Relaxed structures from a DFT study of Pt on W's site in free-standing monolayer 2H-WSe2

They can include metastable forms and reference structures, such as a clean host or a free molecule. Learned potentials proposed many of the starting structures, and made any amorphous part.

A slab (PtSe72W35, charge +2), relaxed in r2SCAN+rVV10:
108
Lattice="19.7951 0 0 -9.8975 17.143 0 0 0 19" pbc="T T F"
Se 0 2.184 7.639
Se 3.292 1.863 7.84
Se 16.503 1.863 7.839
Se 4.961 4.766 7.845
Se 14.834 4.767 7.844
Se -1.682 4.885 7.772
Se 1.682 4.884 7.773
Se 0 7.678 7.839
Se 6.601 1.896 7.862
Se 9.898 1.903 7.861
Se 13.194 1.896 7.861
Se 8.252 4.761 7.867
Se 11.543 4.761 7.867
Se 6.61 7.626 7.875
Se 9.898 7.621 7.886
Se 13.186 7.626 7.875
Se -3.316 7.654 7.858
Se 3.317 7.653 7.858
Se -4.957 10.481 7.895
Se -1.654 10.498 7.874
Se 1.654 10.498 7.874
Se 4.957 10.48 7.895
Se 8.257 10.478 7.916
Se 11.538 10.478 7.916
Se -6.597 13.314 7.924
Se -3.299 13.329 7.901
Se 0 13.338 7.882
Se 3.3 13.328 7.9
Se 6.597 13.314 7.924
Se -4.923 16.149 7.889
Se 4.923 16.149 7.888
Se -1.648 16.187 7.882
Se 1.648 16.187 7.882
Se 9.898 13.34 7.987
Se -8.235 16.191 8.033
Se 8.235 16.191 8.033
W -1.641 2.972 9.379
W 1.642 2.971 9.382
W 6.598 0.003 9.549
W 9.898 0.012 9.541
W 13.198 0.002 9.548
W 4.939 2.859 9.509
W 8.249 2.851 9.532
W 11.547 2.851 9.531
W 14.857 2.859 9.508
W -3.309 5.733 9.505
W 0 5.747 9.468
W 3.309 5.732 9.506
W 6.596 5.713 9.53
W 9.898 5.708 9.54
W 13.2 5.713 9.53
W -1.653 8.587 9.527
W 1.654 8.587 9.527
W 4.957 8.567 9.546
W 14.838 8.567 9.546
W 0 11.434 9.548
W 8.248 8.559 9.562
W 11.548 8.559 9.562
W -3.296 11.422 9.56
W 3.297 11.422 9.56
W 6.595 11.408 9.584
W 9.898 11.404 9.606
W 13.201 11.408 9.585
W -4.939 14.268 9.585
W -1.642 14.286 9.556
W 1.642 14.286 9.555
W 4.94 14.268 9.585
W -6.508 17.112 9.587
W 6.508 17.112 9.586
W -8.18 14.234 9.652
W 8.181 14.234 9.652
Pt 9.898 16.63 9.832
Se 0 1.859 10.942
Se 3.232 1.94 11.141
Se 16.564 1.94 11.139
Se -1.634 4.78 11.14
Se 1.634 4.78 11.141
Se 6.583 1.922 11.196
Se 9.898 1.913 11.207
Se 13.213 1.922 11.195
Se 4.938 4.757 11.183
Se 8.244 4.755 11.199
Se 11.552 4.755 11.199
Se 14.858 4.757 11.182
Se -3.293 7.614 11.195
Se 0 7.618 11.176
Se 3.294 7.614 11.195
Se 6.594 7.598 11.217
Se 9.898 7.595 11.223
Se 13.202 7.598 11.217
Se -4.931 10.448 11.233
Se 4.932 10.448 11.233
Se -1.641 10.468 11.216
Se 1.642 10.468 11.216
Se -3.272 13.32 11.234
Se 0 13.331 11.224
Se 3.272 13.319 11.234
Se -1.638 16.201 11.213
Se 1.639 16.201 11.212
Se 8.239 10.439 11.253
Se 11.556 10.439 11.253
Se -6.537 13.267 11.289
Se 6.538 13.267 11.289
Se 9.898 13.288 11.295
Se -4.881 16.175 11.26
Se 4.881 16.175 11.26
Se -8.07 16.106 11.361
Se 8.07 16.106 11.36

A slab (PtSe72W35, charge +2, net moment 2 μB), relaxed in r2SCAN+rVV10:
108
Lattice="19.7951 0 0 -9.8975 17.143 0 0 0 19" pbc="T T F"
Se 3.278 1.875 7.82
Se 6.594 1.901 7.81
Se 9.886 1.908 7.807
Se 13.168 1.911 7.808
Se 16.442 1.924 7.789
Se -0.041 2.025 7.764
Se -1.67 4.823 7.753
Se 1.649 4.805 7.762
Se 4.949 4.754 7.804
Se 8.242 4.762 7.811
Se 11.532 4.768 7.808
Se 14.821 4.783 7.8
Se -3.308 7.631 7.803
Se 0.001 7.637 7.802
Se 3.308 7.625 7.805
Se 6.602 7.621 7.806
Se 9.892 7.622 7.815
Se 13.185 7.627 7.809
Se -4.94 10.467 7.819
Se -1.641 10.478 7.809
Se 1.659 10.482 7.806
Se 4.959 10.481 7.816
Se 8.257 10.482 7.824
Se 11.546 10.475 7.823
Se -6.555 13.293 7.824
Se -3.275 13.318 7.82
Se 0.012 13.332 7.813
Se 3.306 13.335 7.822
Se 6.602 13.339 7.815
Se -4.895 16.154 7.82
Se -1.637 16.187 7.817
Se 1.647 16.194 7.814
Se 4.922 16.179 7.795
Se 9.912 13.347 7.861
Se -8.139 16.128 7.854
Se 8.244 16.251 7.908
W 1.643 2.933 9.438
W 18.061 2.948 9.424
W 6.614 0.002 9.487
W 9.9 0.009 9.481
W 13.193 0.004 9.481
W 16.382 0.043 9.489
W 4.94 2.848 9.474
W 8.239 2.855 9.478
W 11.528 2.864 9.477
W 14.815 2.879 9.468
W -3.307 5.725 9.465
W -0.006 5.714 9.453
W 3.294 5.708 9.464
W 6.591 5.716 9.474
W 9.889 5.716 9.478
W 13.181 5.725 9.475
W -1.653 8.573 9.472
W 1.656 8.576 9.47
W 4.958 8.569 9.476
W 8.243 8.57 9.483
W 11.543 8.571 9.485
W 14.842 8.564 9.48
W -3.285 11.417 9.486
W 0.011 11.426 9.479
W 3.304 11.426 9.481
W 6.607 11.436 9.489
W 9.906 11.42 9.5
W 13.208 11.404 9.495
W -8.158 14.232 9.527
W -4.916 14.256 9.5
W -1.633 14.28 9.486
W 1.653 14.29 9.483
W 4.958 14.292 9.49
W 8.209 14.272 9.512
W -6.519 17.095 9.504
Pt 10.038 16.748 9.602
Se -0.034 1.855 10.966
Se 3.261 1.906 11.126
Se 6.591 1.911 11.149
Se 9.888 1.911 11.15
Se 13.176 1.918 11.143
Se 16.468 1.949 11.132
Se -1.654 4.785 11.142
Se 1.635 4.782 11.139
Se 4.941 4.757 11.136
Se 8.239 4.763 11.143
Se 11.535 4.767 11.145
Se 14.831 4.781 11.137
Se -3.299 7.617 11.141
Se 0.002 7.618 11.128
Se 3.301 7.614 11.135
Se 6.595 7.614 11.149
Se 9.891 7.615 11.149
Se -1.635 10.466 11.148
Se 1.657 10.471 11.147
Se 4.951 10.47 11.147
Se 3.299 13.331 11.147
Se 1.646 16.196 11.149
Se 13.191 7.617 11.151
Se -4.93 10.453 11.155
Se 8.247 10.468 11.157
Se 11.551 10.46 11.164
Se -6.532 13.269 11.19
Se -3.262 13.312 11.161
Se 0.015 13.327 11.151
Se 6.58 13.32 11.177
Se 9.904 13.325 11.168
Se -8.065 16.09 11.247
Se -4.878 16.161 11.175
Se -1.631 16.19 11.151
Se 4.913 16.186 11.181
Se 8.177 16.2 11.155

A slab (PtSe72W35, charge +2), relaxed in r2SCAN+rVV10:
108
Lattice="19.7951 0 0 -9.8975 17.143 0 0 0 19" pbc="T T F"
Se 3.275 1.902 7.84
Se 6.589 1.905 7.832
Se 9.898 1.901 7.827
Se 13.207 1.904 7.834
Se 16.519 1.902 7.842
Se 0 2.099 7.803
Se -1.658 4.843 7.815
Se 1.657 4.843 7.815
Se 4.949 4.761 7.827
Se 8.247 4.75 7.832
Se 11.549 4.75 7.832
Se 14.847 4.76 7.828
Se -3.306 7.641 7.831
Se 3.306 7.641 7.83
Se 6.596 7.604 7.828
Se 9.898 7.595 7.827
Se 13.199 7.604 7.829
Se 0 7.663 7.826
Se 8.237 10.433 7.833
Se 11.558 10.432 7.833
Se -4.955 10.476 7.829
Se -1.653 10.496 7.83
Se 1.653 10.496 7.83
Se 4.955 10.476 7.829
Se 9.897 13.219 7.797
Se -6.601 13.319 7.808
Se -3.308 13.338 7.838
Se 0 13.346 7.829
Se 3.308 13.338 7.838
Se 6.602 13.321 7.809
Se -4.959 16.176 7.812
Se -1.658 16.197 7.837
Se 1.659 16.197 7.837
Se 4.959 16.177 7.813
Se -8.329 16.16 7.936
Se 8.327 16.162 7.934
W 6.57 0.001 9.498
W 9.898 0.009 9.499
W 13.225 0.001 9.5
Pt 0.001 0.299 9.5
W 8.247 2.847 9.498
W 11.548 2.847 9.499
W 4.936 2.861 9.498
W 14.859 2.861 9.499
W -1.654 2.965 9.499
W 1.654 2.965 9.498
W -3.311 5.734 9.499
W 3.311 5.734 9.497
W 6.593 5.704 9.498
W 9.898 5.699 9.498
W 13.202 5.704 9.499
W 0 5.766 9.498
W 8.247 8.537 9.498
W 11.549 8.537 9.499
W -1.653 8.594 9.498
W 1.654 8.594 9.498
W 4.958 8.574 9.498
W 14.837 8.574 9.499
W -3.309 11.43 9.498
W 0 11.446 9.498
W 3.31 11.43 9.499
W 6.598 11.423 9.499
W 9.898 11.368 9.499
W 13.197 11.423 9.499
W 8.295 14.129 9.501
W 11.5 14.129 9.499
W -4.972 14.291 9.499
W -1.652 14.291 9.498
W 1.652 14.291 9.499
W 4.972 14.291 9.5
W -6.571 17.118 9.499
W 6.572 17.118 9.5
Se -8.326 16.162 11.065
Se 8.33 16.161 11.063
Se 3.276 1.903 11.156
Se 6.588 1.905 11.163
Se 9.897 1.902 11.17
Se 13.207 1.905 11.165
Se 16.52 1.902 11.157
Se 0.001 2.1 11.194
Se -1.657 4.844 11.182
Se 1.658 4.844 11.181
Se 4.949 4.761 11.168
Se 8.246 4.75 11.164
Se 11.549 4.751 11.165
Se 14.847 4.761 11.17
Se -3.306 7.641 11.166
Se 3.306 7.641 11.165
Se 6.596 7.603 11.168
Se 9.898 7.594 11.17
Se 13.199 7.604 11.169
Se 0 7.663 11.17
Se 8.237 10.432 11.165
Se 11.559 10.432 11.165
Se -4.954 10.476 11.169
Se -1.652 10.495 11.166
Se 1.653 10.495 11.166
Se 4.955 10.475 11.168
Se 9.898 13.218 11.203
Se -6.601 13.32 11.19
Se -3.308 13.337 11.159
Se 0 13.346 11.168
Se 3.308 13.337 11.16
Se 6.6 13.319 11.191
Se -4.958 16.177 11.185
Se -1.659 16.197 11.16
Se 1.658 16.197 11.161
Se 4.959 16.177 11.187

A slab (PtSe72W35, net moment 2 μB), relaxed in r2SCAN+rVV10:
108
Lattice="19.7951 0 0 -9.8975 17.143 0 0 0 19" pbc="T T F"
Se -6.528 13.274 7.727
Se 6.528 13.273 7.726
Se 9.898 13.312 7.727
Se -8.04 16.131 7.656
Se 8.04 16.13 7.652
Se -4.862 16.175 7.746
Se 4.861 16.174 7.743
Se 6.598 1.918 7.818
Se 9.897 1.912 7.811
Se 13.197 1.918 7.817
Se 4.944 4.768 7.829
Se 8.246 4.762 7.814
Se 11.549 4.763 7.814
Se 14.852 4.769 7.828
Se -3.29 7.611 7.818
Se 0 7.604 7.838
Se 3.289 7.611 7.818
Se 6.593 7.608 7.803
Se 9.898 7.609 7.796
Se 13.202 7.609 7.803
Se -4.928 10.452 7.787
Se -1.64 10.462 7.803
Se 1.639 10.462 7.803
Se 4.927 10.451 7.787
Se 8.237 10.455 7.769
Se 11.557 10.456 7.769
Se -3.267 13.317 7.787
Se 0 13.325 7.796
Se 3.267 13.317 7.786
Se -1.631 16.194 7.802
Se 1.63 16.194 7.801
Se 3.267 1.955 7.86
Se 16.529 1.956 7.857
Se -1.632 4.753 7.871
Se 1.633 4.752 7.872
Se 0.001 1.771 8.081
Pt 9.897 16.512 9.185
W 3.445 0.002 9.427
W 16.351 0.002 9.423
W -6.586 11.416 9.434
W 6.585 11.416 9.434
W 9.897 11.422 9.411
W -8.157 14.251 9.361
W -4.931 14.273 9.431
W 4.93 14.273 9.43
W 8.157 14.251 9.36
W 9.898 0.005 9.474
W 4.958 2.869 9.499
W 8.253 2.859 9.48
W 11.543 2.859 9.479
W 14.838 2.868 9.496
W -3.303 5.732 9.503
W 0 5.729 9.538
W 3.303 5.732 9.503
W 6.601 5.719 9.482
W 9.898 5.716 9.474
W 13.194 5.72 9.482
W -4.949 8.57 9.47
W -1.651 8.578 9.487
W 1.651 8.577 9.487
W 4.949 8.569 9.47
W 8.247 8.571 9.455
W 11.548 8.571 9.455
W -3.291 11.419 9.458
W 0 11.427 9.469
W 3.291 11.419 9.458
W -1.637 14.283 9.462
W 1.638 14.283 9.462
W -3.281 17.135 9.467
W 3.281 17.135 9.465
W -1.662 2.923 9.609
W 1.663 2.924 9.612
Se 9.897 13.368 11.021
Se -8.223 16.23 10.958
Se 8.221 16.229 10.957
Se 6.614 1.898 11.147
Se 9.898 1.906 11.146
Se 13.182 1.897 11.145
Se 8.254 4.767 11.144
Se 11.542 4.767 11.143
Se 6.607 7.632 11.136
Se 9.898 7.631 11.126
Se 13.188 7.632 11.135
Se -4.952 10.481 11.121
Se -1.651 10.487 11.14
Se 1.651 10.487 11.14
Se 4.952 10.481 11.121
Se 8.257 10.493 11.098
Se 11.538 10.493 11.098
Se -6.592 13.327 11.093
Se -3.296 13.327 11.114
Se 0.001 13.331 11.134
Se 3.297 13.327 11.113
Se 6.591 13.327 11.091
Se -4.907 16.152 11.137
Se -1.64 16.184 11.136
Se 1.641 16.184 11.135
Se 4.909 16.153 11.134
Se 3.328 1.881 11.168
Se 16.468 1.879 11.164
Se -1.673 4.838 11.222
Se 1.674 4.84 11.223
Se 4.963 4.774 11.162
Se 14.833 4.773 11.16
Se -3.31 7.643 11.153
Se 3.31 7.643 11.154
Se 0 7.655 11.169
Se 0.002 2.103 11.348

A slab (PtSe72W35), relaxed in r2SCAN+rVV10:
108
Lattice="19.7951 0 0 -9.8975 17.143 0 0 0 19" pbc="T T F"
Se -6.525 13.265 7.73
Se 6.525 13.265 7.73
Se 9.898 13.303 7.737
Se -8.043 16.115 7.657
Se 8.042 16.114 7.656
Se 6.59 1.922 7.827
Se 9.898 1.912 7.815
Se 13.205 1.922 7.827
Se 4.941 4.771 7.833
Se 8.245 4.76 7.819
Se 11.55 4.76 7.819
Se 14.854 4.771 7.833
Se -3.286 7.611 7.823
Se 0 7.607 7.841
Se 3.286 7.611 7.823
Se 6.59 7.605 7.808
Se 9.898 7.604 7.8
Se 13.205 7.605 7.808
Se -4.924 10.448 7.79
Se 4.924 10.448 7.79
Se 8.237 10.449 7.771
Se 11.558 10.449 7.771
Se -1.639 10.464 7.808
Se 1.639 10.464 7.809
Se -3.268 13.321 7.791
Se 0 13.331 7.8
Se 3.268 13.321 7.791
Se -4.887 16.182 7.765
Se -1.638 16.2 7.808
Se 1.638 16.2 7.808
Se 4.887 16.182 7.765
Se 3.27 1.953 7.858
Se 16.526 1.953 7.859
Se -1.635 4.75 7.889
Se 1.635 4.75 7.889
Se 0 1.744 8.122
Pt 9.897 16.449 9.214
W 3.42 0.03 9.442
W 16.376 0.029 9.442
W -6.584 11.409 9.437
W 6.584 11.408 9.437
W 9.898 11.41 9.414
W -8.145 14.24 9.369
W 8.146 14.239 9.369
W -4.935 14.267 9.437
W 4.935 14.267 9.437
W 9.898 0.008 9.479
W 4.948 2.877 9.508
W 8.253 2.858 9.486
W 11.543 2.858 9.486
W 14.847 2.877 9.508
W -3.309 5.736 9.512
W 0 5.741 9.546
W 3.309 5.736 9.511
W 6.599 5.716 9.488
W 9.898 5.714 9.479
W 13.196 5.716 9.488
W -4.945 8.568 9.474
W -1.647 8.579 9.493
W 1.648 8.579 9.493
W 4.945 8.568 9.474
W 8.247 8.567 9.458
W 11.549 8.567 9.458
W -3.291 11.422 9.462
W 0 11.433 9.474
W 3.292 11.421 9.462
W -1.639 14.287 9.467
W 1.639 14.287 9.467
W -3.291 17.139 9.474
W 3.292 17.139 9.474
W -1.653 2.899 9.619
W 1.654 2.899 9.619
Se 9.898 13.355 11.022
Se -8.216 16.199 10.98
Se 8.215 16.198 10.981
Se 8.253 4.765 11.15
Se 11.542 4.765 11.15
Se 6.606 7.63 11.139
Se 9.898 7.628 11.13
Se 13.189 7.63 11.139
Se -4.95 10.478 11.126
Se -1.651 10.491 11.144
Se 1.651 10.491 11.144
Se 4.95 10.478 11.126
Se 8.256 10.486 11.102
Se 11.54 10.486 11.102
Se -6.586 13.312 11.101
Se -3.296 13.33 11.119
Se 0 13.337 11.139
Se 3.296 13.329 11.119
Se 6.586 13.312 11.101
Se -4.921 16.156 11.135
Se -1.645 16.188 11.14
Se 1.645 16.188 11.14
Se 4.921 16.156 11.135
Se 3.332 1.885 11.185
Se 6.608 1.901 11.151
Se 9.898 1.905 11.153
Se 13.187 1.901 11.151
Se 16.464 1.884 11.184
Se -1.677 4.838 11.222
Se 1.677 4.838 11.222
Se 4.963 4.779 11.173
Se 14.833 4.779 11.173
Se -3.308 7.646 11.162
Se 3.308 7.646 11.162
Se 0 7.66 11.18
Se 0 2.093 11.344

A slab (PtSe72W35, net moment 4 μB), relaxed in r2SCAN+rVV10:
108
Lattice="19.7951 0 0 -9.8975 17.143 0 0 0 19" pbc="T T F"
Se 6.603 1.907 7.835
Se 9.898 1.908 7.832
Se 13.192 1.907 7.835
Se -1.647 4.815 7.798
Se 1.648 4.815 7.799
Se 4.949 4.768 7.835
Se 8.248 4.763 7.835
Se 11.547 4.763 7.836
Se 14.846 4.768 7.835
Se -3.301 7.627 7.833
Se 0 7.636 7.837
Se 3.302 7.627 7.833
Se 6.599 7.618 7.832
Se 9.898 7.618 7.834
Se 13.196 7.618 7.832
Se -4.94 10.467 7.831
Se -1.645 10.476 7.83
Se 1.645 10.476 7.83
Se 4.941 10.467 7.831
Se 8.246 10.47 7.835
Se 11.55 10.47 7.835
Se -6.56 13.302 7.819
Se -3.281 13.32 7.835
Se 0 13.329 7.83
Se 3.281 13.32 7.835
Se 6.56 13.302 7.818
Se 9.898 13.325 7.845
Se -8.138 16.165 7.84
Se -4.886 16.161 7.802
Se -1.636 16.188 7.834
Se 1.637 16.188 7.834
Se 4.886 16.161 7.802
Se 8.139 16.166 7.841
Se 0 1.915 7.935
Se 3.293 1.906 7.855
Se 16.502 1.906 7.856
W 9.898 0.005 9.5
W 4.957 2.865 9.499
W 8.252 2.857 9.5
W 11.543 2.857 9.5
W 14.838 2.865 9.5
W -1.68 2.982 9.5
W 1.68 2.981 9.5
W -3.293 5.728 9.5
W 0 5.728 9.5
W 3.293 5.728 9.5
W 6.598 5.718 9.499
W 9.898 5.714 9.5
W 13.197 5.718 9.5
W -1.653 8.581 9.5
W 1.653 8.581 9.5
W 4.95 8.57 9.499
W 8.246 8.568 9.499
W 11.549 8.567 9.499
W 14.845 8.57 9.5
W -6.583 11.417 9.499
W -3.291 11.417 9.499
W 0 11.428 9.5
W 3.291 11.417 9.499
W 6.583 11.417 9.499
W 9.898 11.418 9.499
W -8.18 14.222 9.498
W 8.18 14.222 9.498
W -4.925 14.275 9.499
W -1.638 14.282 9.5
W 1.638 14.281 9.5
W 4.925 14.275 9.499
Pt 9.899 16.618 9.497
W -6.464 17.115 9.499
W -3.285 17.135 9.499
W 3.285 17.136 9.5
W 6.464 17.115 9.499
Se 0 1.918 11.067
Se 3.293 1.905 11.144
Se 16.502 1.905 11.144
Se 6.603 1.907 11.164
Se 9.898 1.908 11.168
Se 13.192 1.907 11.165
Se -1.648 4.815 11.202
Se 1.648 4.815 11.201
Se 4.949 4.768 11.164
Se 8.248 4.763 11.164
Se 11.547 4.763 11.164
Se 14.846 4.768 11.164
Se -3.302 7.628 11.166
Se 0 7.636 11.162
Se 3.302 7.628 11.166
Se 6.599 7.618 11.166
Se 9.898 7.618 11.164
Se 13.196 7.618 11.167
Se -4.94 10.467 11.168
Se -1.645 10.476 11.169
Se 1.646 10.476 11.169
Se 4.941 10.467 11.167
Se 8.246 10.471 11.163
Se 11.55 10.47 11.163
Se -6.561 13.303 11.179
Se -3.281 13.32 11.164
Se 0 13.328 11.17
Se 3.281 13.32 11.164
Se 6.561 13.303 11.179
Se 9.898 13.326 11.152
Se -8.14 16.167 11.155
Se -4.886 16.161 11.197
Se -1.637 16.188 11.166
Se 1.637 16.188 11.166
Se 4.887 16.161 11.197
Se 8.142 16.167 11.154

A slab (PtSe72W35, charge +1, net moment 1 μB), relaxed in r2SCAN+rVV10:
108
Lattice="19.7951 0 0 -9.8975 17.143 0 0 0 19" pbc="T T F"
Se -0.023 2.141 7.629
Se 3.281 1.847 7.828
Se 6.591 1.893 7.84
Se 9.887 1.903 7.839
Se 13.174 1.901 7.838
Se 16.453 1.895 7.805
Se 4.95 4.759 7.824
Se 8.242 4.76 7.845
Se 11.532 4.765 7.841
Se 14.823 4.782 7.82
Se -1.686 4.86 7.758
Se 1.672 4.862 7.759
Se -3.312 7.65 7.83
Se 3.314 7.648 7.835
Se 0.001 7.668 7.815
Se 1.661 10.495 7.849
Se 6.604 7.625 7.853
Se 9.892 7.624 7.863
Se 13.183 7.629 7.853
Se -4.946 10.473 7.869
Se -1.644 10.491 7.85
Se 4.964 10.487 7.87
Se 8.26 10.485 7.893
Se 11.541 10.478 7.892
Se -6.573 13.294 7.9
Se -3.285 13.32 7.874
Se 0.011 13.336 7.856
Se 3.313 13.336 7.876
Se 6.615 13.336 7.896
Se -4.911 16.14 7.873
Se -1.641 16.182 7.856
Se 1.65 16.188 7.853
Se 4.934 16.164 7.854
Se 9.911 13.348 7.967
Se -8.186 16.142 7.984
Se 8.278 16.254 8.032
W -1.691 2.941 9.372
W 1.603 2.936 9.358
W -0.004 5.742 9.445
W 9.899 0.007 9.515
W 13.193 0 9.52
W 4.929 2.852 9.487
W 8.237 2.85 9.508
W 11.533 2.858 9.506
W 14.83 2.877 9.484
W -3.313 5.74 9.481
W 3.303 5.729 9.483
W 6.588 5.709 9.507
W 9.889 5.71 9.515
W 13.186 5.717 9.505
W -1.65 8.58 9.501
W 1.653 8.583 9.501
W 4.954 8.571 9.521
W 8.244 8.563 9.537
W 11.544 8.563 9.537
W 14.846 8.564 9.52
W -3.285 11.416 9.535
W 0.009 11.431 9.521
W 3.303 11.426 9.532
W -1.632 14.281 9.53
W 1.65 14.29 9.528
W -3.287 17.139 9.524
W 16.386 0.03 9.551
W 6.6 11.424 9.557
W 9.904 11.408 9.581
W 13.214 11.395 9.56
W -8.145 14.219 9.632
W -4.919 14.25 9.562
W 4.955 14.284 9.555
W 8.193 14.261 9.62
W -6.513 17.09 9.567
Pt 9.993 16.565 9.797
Se -0.028 1.808 10.906
Se 3.219 1.925 11.113
Se 16.511 1.968 11.131
Se -1.642 4.769 11.114
Se 1.625 4.76 11.11
Se 6.575 1.916 11.171
Se 9.889 1.912 11.179
Se 13.193 1.923 11.167
Se 4.928 4.752 11.159
Se 8.235 4.754 11.174
Se 11.541 4.759 11.175
Se 14.845 4.773 11.158
Se -3.289 7.612 11.172
Se 0.001 7.611 11.151
Se 3.291 7.612 11.169
Se 6.588 7.599 11.189
Se 9.892 7.599 11.196
Se 13.2 7.602 11.189
Se -4.919 10.439 11.208
Se 8.24 10.448 11.224
Se 11.559 10.44 11.228
Se -1.631 10.462 11.188
Se 1.65 10.468 11.188
Se 4.939 10.458 11.204
Se -3.254 13.31 11.211
Se 0.013 13.329 11.196
Se 3.287 13.328 11.201
Se -4.865 16.165 11.229
Se -1.63 16.195 11.188
Se 1.643 16.201 11.186
Se 4.898 16.191 11.233
Se -6.511 13.245 11.268
Se 6.556 13.292 11.257
Se 9.904 13.297 11.264
Se 8.106 16.159 11.303
Se -8.015 16.067 11.371

A slab (PtSe72W35, charge +1, net moment 3 μB), relaxed in r2SCAN+rVV10:
108
Lattice="19.7951 0 0 -9.8975 17.143 0 0 0 19" pbc="T T F"
Se 3.321 1.924 7.84
Se 6.615 1.912 7.834
Se 9.898 1.912 7.831
Se 13.18 1.912 7.834
Se 16.474 1.924 7.84
Se -1.648 4.778 7.818
Se 1.648 4.778 7.817
Se 4.958 4.774 7.836
Se 8.252 4.77 7.834
Se 11.544 4.77 7.834
Se 14.837 4.775 7.836
Se -3.3 7.617 7.835
Se 0 7.615 7.842
Se 3.301 7.617 7.835
Se 6.602 7.625 7.831
Se 9.898 7.626 7.833
Se 13.194 7.624 7.831
Se -4.941 10.467 7.832
Se -1.645 10.468 7.831
Se 1.646 10.468 7.831
Se 4.942 10.467 7.832
Se 8.249 10.48 7.83
Se 11.547 10.48 7.83
Se -6.56 13.306 7.813
Se -3.28 13.322 7.833
Se 0 13.325 7.83
Se 3.281 13.322 7.833
Se 6.56 13.307 7.814
Se 9.898 13.35 7.844
Se -8.121 16.177 7.83
Se -4.883 16.169 7.804
Se -1.634 16.19 7.831
Se 1.634 16.19 7.831
Se 4.884 16.169 7.805
Se 8.122 16.178 7.832
Se 0 1.866 7.942
W 3.44 0.015 9.496
W 9.898 0.007 9.5
W 13.176 -0.002 9.499
W 16.354 0.016 9.496
W 1.703 2.924 9.511
W 4.971 2.87 9.502
W 8.256 2.865 9.5
W 11.539 2.865 9.5
W 14.824 2.871 9.502
W 18.092 2.924 9.511
W -3.297 5.716 9.503
W 0 5.703 9.506
W 3.297 5.716 9.503
W 6.605 5.726 9.501
W 9.898 5.722 9.5
W 13.19 5.726 9.501
W -1.653 8.57 9.501
W 1.653 8.57 9.501
W 4.952 8.568 9.5
W 8.247 8.579 9.499
W 11.548 8.579 9.499
W 14.844 8.568 9.5
W -6.591 11.423 9.497
W -3.291 11.418 9.499
W 0 11.422 9.5
W 3.291 11.418 9.499
W 6.591 11.424 9.497
W 9.898 11.431 9.495
W -8.165 14.264 9.491
W -4.93 14.276 9.496
W -1.638 14.284 9.499
W 1.639 14.284 9.499
W 4.93 14.276 9.497
W 8.166 14.264 9.491
Pt 9.899 16.632 9.475
W -3.278 17.141 9.499
Se 0 1.902 11.105
Se 9.898 13.355 11.14
Se -8.137 16.187 11.143
Se 8.138 16.188 11.142
Se 3.326 1.917 11.166
Se 6.617 1.91 11.167
Se 9.898 1.911 11.169
Se 13.179 1.91 11.168
Se 16.468 1.918 11.167
Se -1.652 4.786 11.195
Se 1.652 4.786 11.195
Se 4.96 4.775 11.168
Se 8.252 4.771 11.167
Se 11.543 4.771 11.167
Se 14.835 4.775 11.168
Se -3.302 7.62 11.168
Se 0 7.62 11.164
Se 3.302 7.62 11.168
Se 6.603 7.626 11.169
Se 9.898 7.627 11.165
Se 13.192 7.626 11.169
Se -4.943 10.469 11.165
Se -1.646 10.471 11.169
Se 1.647 10.471 11.169
Se 4.943 10.469 11.165
Se 8.25 10.483 11.164
Se 11.546 10.483 11.164
Se -6.565 13.311 11.177
Se -3.283 13.323 11.163
Se 0 13.326 11.168
Se 3.283 13.322 11.163
Se 6.565 13.311 11.177
Se -4.887 16.168 11.19
Se -1.635 16.189 11.167
Se 1.635 16.189 11.168
Se 4.887 16.168 11.19
